Relaxed crystal structures

GaO (Pnnm), relaxed in r2SCAN:
{"group": "Pnnm", "cell": {"a": 4.873, "b": 8.226, "c": 3.082}, "sites": [["Ga", "4g", 0.0222, 0.1469, 0], ["O", "4g", 0.6835, 0.2611, 0]]}

GaO (Aea2), relaxed in r2SCAN:
{"group": "Aea2", "cell": {"a": 5.471, "b": 8.402, "c": 5.052}, "sites": [["Ga", "8b", 0.0667, 0.1372, 0], ["O", "8b", 0.1305, 0.2012, 0.3529]]}

Ga4GeO4 (I-4), relaxed in r2SCAN:
{"group": "I-4", "cell": {"a": 7.436, "c": 5.079}, "sites": [["Ge", "2a", 0, 0, 0], ["Ga", "8g", 0.2054, 0.1263, 0.2921], ["O", "8g", 0.1113, 0.274, 0.5714]]}
